Relaxed structures: Sc8N5

One point defect at a time was put into Sc8N5: Sc vacancy (site 1 of 4); Sc vacancy (site 3 of 4); Sc interstitial. The perfect cell has 52 atoms. Its lattice was held, and the atoms relaxed.

Sc8N5 (R-3m), relaxed in r2SCAN:
{"group": "R-3m", "cell": {"a": 3.213, "c": 63.496}, "sites": [["N", "3a", 0, 0, 0], ["N", "6c", 0, 0, 0.1247], ["N", "6c", 0, 0, 0.3751], ["Sc", "6c", 0, 0, 0.0593], ["Sc", "6c", 0, 0, 0.1895], ["Sc", "6c", 0, 0, 0.3137], ["Sc", "6c", 0, 0, 0.4388]]}

Sc8N5 (R-3m), relaxed in PBEsol:
{"group": "R-3m", "cell": {"a": 3.188, "c": 62.984}, "sites": [["N", "3a", 0, 0, 0], ["N", "6c", 0, 0, 0.1246], ["N", "6c", 0, 0, 0.3752], ["Sc", "6c", 0, 0, 0.0593], ["Sc", "6c", 0, 0, 0.1895], ["Sc", "6c", 0, 0, 0.3137], ["Sc", "6c", 0, 0, 0.4388]]}

Sc8N5 (R-3m), relaxed in r2SCAN+rVV10:
{"group": "R-3m", "cell": {"a": 3.206, "c": 63.301}, "sites": [["N", "3a", 0, 0, 0], ["N", "6c", 0, 0, 0.1247], ["N", "6c", 0, 0, 0.3752], ["Sc", "6c", 0, 0, 0.0594], ["Sc", "6c", 0, 0, 0.1894], ["Sc", "6c", 0, 0, 0.3136], ["Sc", "6c", 0, 0, 0.4387]]}

A neutral Sc vacancy (site 1 of 4) in Sc8N5 (R-3m), 52-atom cell, relaxed in r2SCAN:
{"group": "R3m", "cell": {"a": 6.425, "c": 63.496}, "sites": [["N", "3a", 0, 0, 0.0004], ["N", "3a", 0, 0, 0.1242], ["N", "3a", 0, 0, 0.3752], ["N", "3a", 0, 0, 0.625], ["N", "3a", 0, 0, 0.8755], ["N", "9b", 0.0011, 0.5005, 0.6248], ["N", "9b", 0.0027, 0.5013, 0.9997], ["N", "9b", 0.0199, 0.51, 0.374], ["N", "9b", 0.1667, 0.3334, 0.2088], ["N", "9b", 0.1675, 0.3349, 0.4586], ["Sc", "3a", 0, 0, 0.1896], ["Sc", "3a", 0, 0, 0.3142], ["Sc", "3a", 0, 0, 0.4394], ["Sc", "3a", 0, 0, 0.5613], ["Sc", "3a", 0, 0, 0.6862], ["Sc", "3a", 0, 0, 0.8108], ["Sc", "3a", 0, 0, 0.9406], ["Sc", "9b", 0.0001, 0.5001, 0.3137], ["Sc", "9b", 0.0004, 0.5002, 0.9407], ["Sc", "9b", 0.0017, 0.5008, 0.8106], ["Sc", "9b", 0.0039, 0.5019, 0.4386], ["Sc", "9b", 0.0086, 0.5043, 0.6874], ["Sc", "9b", 0.1667, 0.3333, 0.5229], ["Sc", "9b", 0.1667, 0.3335, 0.8946], ["Sc", "9b", 0.1701, 0.3401, 0.3918]]}

A neutral Sc vacancy (site 1 of 4) in Sc8N5 (R-3m), 52-atom cell, relaxed in PBEsol:
{"group": "R3m", "cell": {"a": 6.375, "c": 62.984}, "sites": [["N", "3a", 0, 0, 0.1245], ["N", "3a", 0, 0, 0.3752], ["N", "3a", 0, 0, 0.6248], ["N", "3a", 0, 0, 0.8757], ["N", "3a", 0, 0, 0.9997], ["N", "9b", 0, 0.5, 0.1245], ["N", "9b", 0.0013, 0.5007, 0.8747], ["N", "9b", 0.1671, 0.3342, 0.7086], ["N", "9b", 0.168, 0.3359, 0.3337], ["N", "9b", 0.1761, 0.3522, 0.9593], ["Sc", "3a", 0, 0, 0.0595], ["Sc", "3a", 0, 0, 0.189], ["Sc", "3a", 0, 0, 0.3141], ["Sc", "3a", 0, 0, 0.4387], ["Sc", "3a", 0, 0, 0.5602], ["Sc", "3a", 0, 0, 0.686], ["Sc", "3a", 0, 0, 0.8104], ["Sc", "9b", 0.0001, 0.5, 0.4387], ["Sc", "9b", 0.0001, 0.5001, 0.6865], ["Sc", "9b", 0.0074, 0.5037, 0.9418], ["Sc", "9b", 0.1667, 0.3334, 0.1437], ["Sc", "9b", 0.1668, 0.3336, 0.3928], ["Sc", "9b", 0.1677, 0.3353, 0.5225], ["Sc", "9b", 0.1689, 0.3378, 0.8943], ["Sc", "9b", 0.1705, 0.3409, 0.6463]]}

A neutral Sc vacancy (site 1 of 4) in Sc8N5 (R-3m), 52-atom cell, relaxed in r2SCAN+rVV10:
{"group": "R3m", "cell": {"a": 6.411, "c": 63.301}, "sites": [["N", "3a", 0, 0, 0.0004], ["N", "3a", 0, 0, 0.1241], ["N", "3a", 0, 0, 0.3753], ["N", "3a", 0, 0, 0.6249], ["N", "3a", 0, 0, 0.8755], ["N", "9b", 0.001, 0.5005, 0.6248], ["N", "9b", 0.0026, 0.5013, 0.9997], ["N", "9b", 0.0194, 0.5097, 0.374], ["N", "9b", 0.1667, 0.3334, 0.2088], ["N", "9b", 0.1675, 0.335, 0.4585], ["Sc", "3a", 0, 0, 0.1895], ["Sc", "3a", 0, 0, 0.3142], ["Sc", "3a", 0, 0, 0.4393], ["Sc", "3a", 0, 0, 0.5614], ["Sc", "3a", 0, 0, 0.6862], ["Sc", "3a", 0, 0, 0.8108], ["Sc", "3a", 0, 0, 0.9405], ["Sc", "9b", 0, 0.5, 0.1895], ["Sc", "9b", 0.0001, 0.5, 0.3137], ["Sc", "9b", 0.0003, 0.5002, 0.9406], ["Sc", "9b", 0.0017, 0.5009, 0.8107], ["Sc", "9b", 0.0036, 0.5018, 0.4385], ["Sc", "9b", 0.0085, 0.5042, 0.6874], ["Sc", "9b", 0.1667, 0.3335, 0.8946], ["Sc", "9b", 0.1699, 0.3399, 0.3919]]}

A neutral Sc vacancy (site 3 of 4) in Sc8N5 (R-3m), 52-atom cell, relaxed in r2SCAN:
{"group": "R3m", "cell": {"a": 6.425, "c": 63.496}, "sites": [["N", "3a", 0, 0, 0.1246], ["N", "3a", 0, 0, 0.3746], ["N", "3a", 0, 0, 0.6256], ["N", "3a", 0, 0, 0.8752], ["N", "3a", 0, 0, 0.9996], ["N", "9b", 0.0166, 0.5083, 0.6231], ["N", "9b", 0.1668, 0.3335, 0.458], ["N", "9b", 0.1668, 0.3336, 0.2086], ["N", "9b", 0.1671, 0.3342, 0.7093], ["N", "9b", 0.1754, 0.3507, 0.3347], ["Sc", "3a", 0, 0, 0.0589], ["Sc", "3a", 0, 0, 0.1894], ["Sc", "3a", 0, 0, 0.4388], ["Sc", "3a", 0, 0, 0.5616], ["Sc", "3a", 0, 0, 0.6866], ["Sc", "3a", 0, 0, 0.8105], ["Sc", "3a", 0, 0, 0.9395], ["Sc", "9b", 0, 0.5, 0.8105], ["Sc", "9b", 0.0001, 0.5, 0.4388], ["Sc", "9b", 0.0001, 0.5001, 0.1895], ["Sc", "9b", 0.0009, 0.5005, 0.0592], ["Sc", "9b", 0.0013, 0.5007, 0.3138], ["Sc", "9b", 0.0082, 0.5041, 0.9421], ["Sc", "9b", 0.167, 0.3341, 0.8946], ["Sc", "9b", 0.1719, 0.3438, 0.0183]]}

A neutral Sc vacancy (site 3 of 4) in Sc8N5 (R-3m), 52-atom cell, relaxed in PBEsol:
{"group": "R3m", "cell": {"a": 6.375, "c": 62.984}, "sites": [["N", "3a", 0, 0, 0.0004], ["N", "3a", 0, 0, 0.1248], ["N", "3a", 0, 0, 0.3745], ["N", "3a", 0, 0, 0.6253], ["N", "3a", 0, 0, 0.8754], ["N", "9b", 0.0002, 0.5001, 0.8754], ["N", "9b", 0.0003, 0.5002, 0.1247], ["N", "9b", 0.0009, 0.5005, 0.6241], ["N", "9b", 0.0167, 0.5083, 0.9988], ["N", "9b", 0.1748, 0.3496, 0.7102], ["Sc", "3a", 0, 0, 0.0605], ["Sc", "3a", 0, 0, 0.1895], ["Sc", "3a", 0, 0, 0.3134], ["Sc", "3a", 0, 0, 0.4385], ["Sc", "3a", 0, 0, 0.5612], ["Sc", "3a", 0, 0, 0.8106], ["Sc", "3a", 0, 0, 0.9411], ["Sc", "9b", 0.0009, 0.5005, 0.4387], ["Sc", "9b", 0.0097, 0.5049, 0.3149], ["Sc", "9b", 0.1667, 0.3334, 0.1439], ["Sc", "9b", 0.1667, 0.3334, 0.5228], ["Sc", "9b", 0.1667, 0.3334, 0.8945], ["Sc", "9b", 0.1671, 0.3343, 0.274], ["Sc", "9b", 0.1673, 0.3347, 0.0195], ["Sc", "9b", 0.1705, 0.341, 0.3913]]}

A neutral Sc vacancy (site 3 of 4) in Sc8N5 (R-3m), 52-atom cell, relaxed in r2SCAN+rVV10:
{"group": "R3m", "cell": {"a": 6.411, "c": 63.301}, "sites": [["N", "3a", 0, 0, 0.1246], ["N", "3a", 0, 0, 0.3746], ["N", "3a", 0, 0, 0.6256], ["N", "3a", 0, 0, 0.8752], ["N", "3a", 0, 0, 0.9996], ["N", "9b", 0.0166, 0.5083, 0.6232], ["N", "9b", 0.1668, 0.3335, 0.458], ["N", "9b", 0.1668, 0.3336, 0.2086], ["N", "9b", 0.1672, 0.3343, 0.7092], ["N", "9b", 0.1752, 0.3504, 0.3346], ["Sc", "3a", 0, 0, 0.059], ["Sc", "3a", 0, 0, 0.1894], ["Sc", "3a", 0, 0, 0.4387], ["Sc", "3a", 0, 0, 0.5617], ["Sc", "3a", 0, 0, 0.6866], ["Sc", "3a", 0, 0, 0.8106], ["Sc", "3a", 0, 0, 0.9394], ["Sc", "9b", 0, 0.5, 0.8106], ["Sc", "9b", 0, 0.5, 0.4387], ["Sc", "9b", 0.0001, 0.5001, 0.1894], ["Sc", "9b", 0.0009, 0.5005, 0.0593], ["Sc", "9b", 0.0012, 0.5006, 0.3137], ["Sc", "9b", 0.0082, 0.5041, 0.942], ["Sc", "9b", 0.1671, 0.3341, 0.8947], ["Sc", "9b", 0.1718, 0.3437, 0.0184]]}

A neutral Sc interstitial in Sc8N5 (R-3m), 52-atom cell, relaxed in r2SCAN:
53
Lattice="3.2127 5.5645 0 3.2127 -5.5645 0 -3.2127 1.8548 -21.1654" pbc="T T T"
N 0.007 -3.682 -21.065
N -1.592 -0.896 -21.059
N 1.606 -0.896 -21.059
N 0.007 1.873 -21.059
Sc 0.007 0.027 -19.818
Sc -1.599 2.81 -19.829
Sc 1.613 2.81 -19.829
Sc 0.007 5.591 -19.829
N 0.007 -1.828 -18.435
N -1.599 0.955 -18.435
N 1.613 0.955 -18.435
N 0.007 3.737 -18.439
Sc 1.615 -0.901 -17.332
Sc 0.007 1.884 -17.332
Sc 3.22 1.882 -17.336
Sc 1.612 4.663 -17.332
Sc 0.006 -1.828 -14.488
Sc -1.6 0.954 -14.488
Sc 1.613 0.954 -14.488
Sc 0.006 3.736 -14.487
N 1.611 -0.9 -13.275
N 0.006 1.88 -13.275
N 3.219 1.882 -13.282
N 1.614 4.665 -13.275
Sc 1.612 -2.756 -12.072
Sc 0.006 0.027 -12.071
Sc 3.219 0.027 -12.072
Sc 1.613 2.809 -12.072
Sc 3.219 1.882 -9.304
Sc 1.604 -0.895 -9.21
Sc 0.007 1.871 -9.21
Sc 1.622 4.669 -9.21
N 1.646 -2.736 -8.088
N 3.219 -0.011 -8.088
N 1.58 2.828 -8.088
N 0.007 0.027 -8.004
Sc 1.781 1.051 -6.86
Sc 4.658 1.051 -6.86
Sc 3.219 3.543 -6.86
Sc 3.219 -1.828 -6.779
Sc 0.006 0.027 -5.7
Sc 1.591 -2.768 -3.717
Sc 3.22 0.053 -3.717
Sc 1.636 2.797 -3.717
Sc 0.007 0.027 -3.417
N 3.22 -1.828 -2.616
N 1.645 0.973 -2.484
N 4.794 0.973 -2.484
N 3.22 3.7 -2.484
Sc 3.22 1.882 -1.165
Sc 3.22 -3.662 -1.133
Sc 1.631 -0.91 -1.133
Sc 4.809 -0.91 -1.133

A neutral Sc interstitial in Sc8N5 (R-3m), 52-atom cell, relaxed in PBEsol:
53
Lattice="3.1877 5.5212 0 3.1877 -5.5212 0 -3.1877 1.8404 -20.9946" pbc="T T T"
N 0.007 -3.654 -20.894
N -1.58 -0.889 -20.887
N 1.595 -0.889 -20.887
N 0.007 1.86 -20.887
Sc 0.007 0.027 -19.657
Sc -1.587 2.788 -19.667
Sc 1.601 2.788 -19.667
Sc 0.007 5.548 -19.667
N 0.007 -1.813 -18.28
N -1.587 0.947 -18.28
N 1.601 0.947 -18.28
N 0.007 3.708 -18.284
Sc 1.602 -0.894 -17.189
Sc 0.007 1.869 -17.189
Sc 3.195 1.867 -17.192
Sc 1.6 4.627 -17.189
Sc 0.007 -1.814 -14.37
Sc -1.587 0.947 -14.37
Sc 1.601 0.947 -14.37
Sc 0.007 3.708 -14.369
N 1.599 -0.893 -13.17
N 0.007 1.866 -13.17
N 3.194 1.867 -13.173
N 1.602 4.629 -13.17
Sc 1.601 -2.733 -11.976
Sc 0.007 0.027 -11.975
Sc 3.194 0.026 -11.976
Sc 1.6 2.788 -11.976
Sc 3.194 1.867 -9.238
Sc 1.589 -0.888 -9.144
Sc 0.006 1.855 -9.144
Sc 1.61 4.634 -9.144
N 1.63 -2.717 -8.024
N 3.194 -0.008 -8.024
N 1.57 2.804 -8.024
N 0.006 0.026 -7.927
Sc 1.759 1.039 -6.812
Sc 4.628 1.039 -6.812
Sc 3.194 3.523 -6.812
Sc 3.194 -1.814 -6.732
Sc 0.006 0.026 -5.656
Sc 1.58 -2.746 -3.679
Sc 3.195 0.052 -3.68
Sc 1.622 2.775 -3.68
Sc 0.007 0.027 -3.39
N 3.195 -1.813 -2.594
N 1.635 0.967 -2.471
N 4.755 0.967 -2.471
N 3.195 3.669 -2.471
Sc 3.195 -3.634 -1.122
Sc 1.618 -0.903 -1.122
Sc 4.772 -0.903 -1.122
Sc 3.195 1.868 -1.149

A neutral Sc interstitial in Sc8N5 (R-3m), 52-atom cell, relaxed in r2SCAN+rVV10:
53
Lattice="3.2057 5.5524 0 3.2057 -5.5524 0 -3.2057 1.8508 -21.1004" pbc="T T T"
N 0.007 -3.674 -21.002
N -1.588 -0.894 -20.995
N 1.603 -0.894 -20.995
N 0.007 1.87 -20.995
Sc 0.007 0.027 -19.755
Sc -1.595 2.804 -19.767
Sc 1.61 2.804 -19.767
Sc 0.007 5.579 -19.767
N 0.008 -1.823 -18.378
N -1.595 0.953 -18.378
N 1.61 0.953 -18.378
N 0.008 3.729 -18.382
Sc 1.612 -0.899 -17.273
Sc 0.008 1.88 -17.273
Sc 3.213 1.878 -17.277
Sc 1.609 4.654 -17.273
Sc 0.007 -1.824 -14.446
Sc -1.596 0.953 -14.446
Sc 1.61 0.953 -14.446
Sc 0.007 3.729 -14.445
N 1.608 -0.898 -13.233
N 0.007 1.876 -13.233
N 3.213 1.878 -13.24
N 1.611 4.655 -13.233
Sc 1.61 -2.749 -12.03
Sc 0.007 0.027 -12.029
Sc 3.213 0.027 -12.03
Sc 1.61 2.803 -12.03
Sc 3.211 1.877 -9.278
Sc 1.6 -0.894 -9.186
Sc 0.006 1.867 -9.186
Sc 1.618 4.659 -9.185
N 1.641 -2.731 -8.061
N 3.212 -0.01 -8.061
N 1.577 2.821 -8.061
N 0.006 0.027 -7.98
Sc 3.212 -1.824 -6.754
Sc 1.774 1.047 -6.835
Sc 4.649 1.048 -6.835
Sc 3.212 3.537 -6.835
Sc 0.007 0.027 -5.681
Sc 1.588 -2.762 -3.713
Sc 3.213 0.053 -3.713
Sc 1.632 2.791 -3.713
Sc 0.007 0.027 -3.411
N 3.213 -1.824 -2.608
N 1.643 0.972 -2.479
N 4.783 0.971 -2.479
N 3.213 3.692 -2.479
Sc 3.212 1.878 -1.163
Sc 3.213 -3.654 -1.133
Sc 1.628 -0.909 -1.133
Sc 4.798 -0.909 -1.133
